Relaxed structures from a DFT study of Ti(CH3)Cl3 adsorbed on Al-terminated γ-TiAl(110)

They can include metastable forms and reference structures, such as a clean host or a free molecule. Learned potentials proposed many of the starting structures, and made any amorphous part.

A slab (Al48CCl3H3Ti37), relaxed in rev-vdW-DF2 with the first 48 atoms held:
92
Lattice="12.1905 0 0 -4.0635 11.2331 0 0 0 25" pbc="T T F"
Al 0 1.404 6
Al 4.064 1.404 6
Al 8.127 1.404 6
Al 0 4.212 6
Al 4.064 4.212 6
Al 8.127 4.212 6
Al 0 7.021 6
Al 4.064 7.021 6
Al 8.127 7.021 6
Al 0 9.829 6
Al 4.064 9.829 6
Al 8.127 9.829 6
Ti 2.032 0 7.404
Ti 6.095 0 7.404
Ti 10.159 0 7.404
Ti 2.032 2.808 7.404
Ti 6.095 2.808 7.404
Ti 10.159 2.808 7.404
Ti -2.032 5.617 7.404
Ti 2.032 5.617 7.404
Ti 6.095 5.617 7.404
Ti -2.032 8.425 7.404
Ti 2.032 8.425 7.404
Ti 6.095 8.425 7.404
Al 0 1.404 8.808
Al 4.064 1.404 8.808
Al 8.127 1.404 8.808
Al 0 4.212 8.808
Al 4.064 4.212 8.808
Al 8.127 4.212 8.808
Al 0 7.021 8.808
Al 4.064 7.021 8.808
Al 8.127 7.021 8.808
Al 0 9.829 8.808
Al 4.064 9.829 8.808
Al 8.127 9.829 8.808
Ti 2.032 0 10.212
Ti 6.095 0 10.212
Ti 10.159 0 10.212
Ti 2.032 2.808 10.212
Ti 6.095 2.808 10.212
Ti 10.159 2.808 10.212
Ti -2.032 5.617 10.212
Ti 2.032 5.617 10.212
Ti 6.095 5.617 10.212
Ti -2.032 8.425 10.212
Ti 2.032 8.425 10.212
Ti 6.095 8.425 10.212
Al -0.002 1.393 11.637
Al 4.072 1.418 11.641
Al 8.118 1.416 11.65
Al 0 4.218 11.634
Al 4.071 4.199 11.647
Al 8.122 4.202 11.634
Al 0.002 7.014 11.633
Al 4.066 7.015 11.623
Al 8.125 7.023 11.621
Al 0.004 9.828 11.619
Al 4.061 9.831 11.621
Al 8.125 9.839 11.637
Ti 6.097 0.015 13.037
Ti 10.197 2.803 13.047
Ti 6.101 5.596 13.047
Ti 10.137 5.609 13.046
Ti -2.031 8.429 13.028
Ti 2.029 8.42 13.026
Ti 6.098 8.424 13.026
Ti 2.069 0.012 13.06
Ti 10.113 0.015 13.071
Ti 1.988 2.805 13.053
Ti 2.059 5.599 13.061
Ti 6.105 2.811 13.188
Al -0.001 7.006 14.347
Al 4.066 7.031 14.332
Al 8.13 7.048 14.33
Al 0.003 9.802 14.33
Al 4.062 9.804 14.326
Al 8.127 9.845 14.346
Al -0.006 1.39 14.387
Al -0.005 4.219 14.387
Al 4.012 1.391 14.472
Al 4.015 4.218 14.51
Al 8.203 4.239 14.462
Al 8.135 1.394 14.557
Ti 6.173 2.768 15.927
Cl 4.604 1.102 16.75
C 7.764 1.246 16.681
H 7.436 0.204 16.8
Cl 4.493 4.366 16.793
Cl 7.825 4.361 16.774
H 8.854 1.304 16.854
H 7.349 1.804 17.549

A slab (Al48CCl3H3Ti37), relaxed in rev-vdW-DF2 with the first 48 atoms held:
92
Lattice="12.1905 0 0 -4.0635 11.2331 0 0 0 25" pbc="T T F"
Al 0 1.404 6
Al 4.064 1.404 6
Al 8.127 1.404 6
Al 0 4.212 6
Al 4.064 4.212 6
Al 8.127 4.212 6
Al 0 7.021 6
Al 4.064 7.021 6
Al 8.127 7.021 6
Al 0 9.829 6
Al 4.064 9.829 6
Al 8.127 9.829 6
Ti 2.032 0 7.404
Ti 6.095 0 7.404
Ti 10.159 0 7.404
Ti 2.032 2.808 7.404
Ti 6.095 2.808 7.404
Ti 10.159 2.808 7.404
Ti -2.032 5.617 7.404
Ti 2.032 5.617 7.404
Ti 6.095 5.617 7.404
Ti -2.032 8.425 7.404
Ti 2.032 8.425 7.404
Ti 6.095 8.425 7.404
Al 0 1.404 8.808
Al 4.064 1.404 8.808
Al 8.127 1.404 8.808
Al 0 4.212 8.808
Al 4.064 4.212 8.808
Al 8.127 4.212 8.808
Al 0 7.021 8.808
Al 4.064 7.021 8.808
Al 8.127 7.021 8.808
Al 0 9.829 8.808
Al 4.064 9.829 8.808
Al 8.127 9.829 8.808
Ti 2.032 0 10.212
Ti 6.095 0 10.212
Ti 10.159 0 10.212
Ti 2.032 2.808 10.212
Ti 6.095 2.808 10.212
Ti 10.159 2.808 10.212
Ti -2.032 5.617 10.212
Ti 2.032 5.617 10.212
Ti 6.095 5.617 10.212
Ti -2.032 8.425 10.212
Ti 2.032 8.425 10.212
Ti 6.095 8.425 10.212
Al 4.056 1.4 11.613
Al 8.139 1.406 11.641
Al 4.07 4.211 11.61
Al -0.016 6.992 11.625
Al 8.139 7.003 11.637
Al 4.077 7.056 11.618
Al -0.009 9.81 11.614
Al 4.073 9.833 11.645
Al 8.133 9.838 11.622
Al -0.008 1.434 11.651
Al -0.012 4.205 11.662
Al 8.126 4.191 11.654
Ti 10.191 0.014 13.034
Ti 6.061 2.779 13.015
Ti 2.131 5.651 13.013
Ti 6.047 5.652 12.995
Ti -2.034 8.394 12.992
Ti 1.994 8.409 13.048
Ti -2.003 11.227 13.008
Ti 1.968 11.189 13.024
Ti 2.057 2.832 13.059
Ti 6.175 8.435 13.077
Ti 10.094 5.528 13.178
Ti 10.142 2.841 13.384
Al 7.996 1.314 14.31
Al -0.012 7.006 14.321
Al 4.076 9.819 14.341
Al 0.139 1.392 14.365
Al 4.058 1.396 14.351
Al 4.091 4.225 14.373
Al 4.09 7.061 14.363
Al -0.043 9.789 14.365
Al 8.164 9.853 14.351
Al 7.844 4.203 14.488
Al 0.214 4.297 14.462
Al 8.164 7.032 14.485
Ti 9.954 4.993 15.859
Cl 10.241 2.53 16.051
C 7.851 4.25 16.617
H 7.465 3.221 16.708
Cl -0.016 5.008 16.796
H 7.033 4.959 16.814
Cl 9.067 7.05 16.781
H 8.555 4.356 17.47
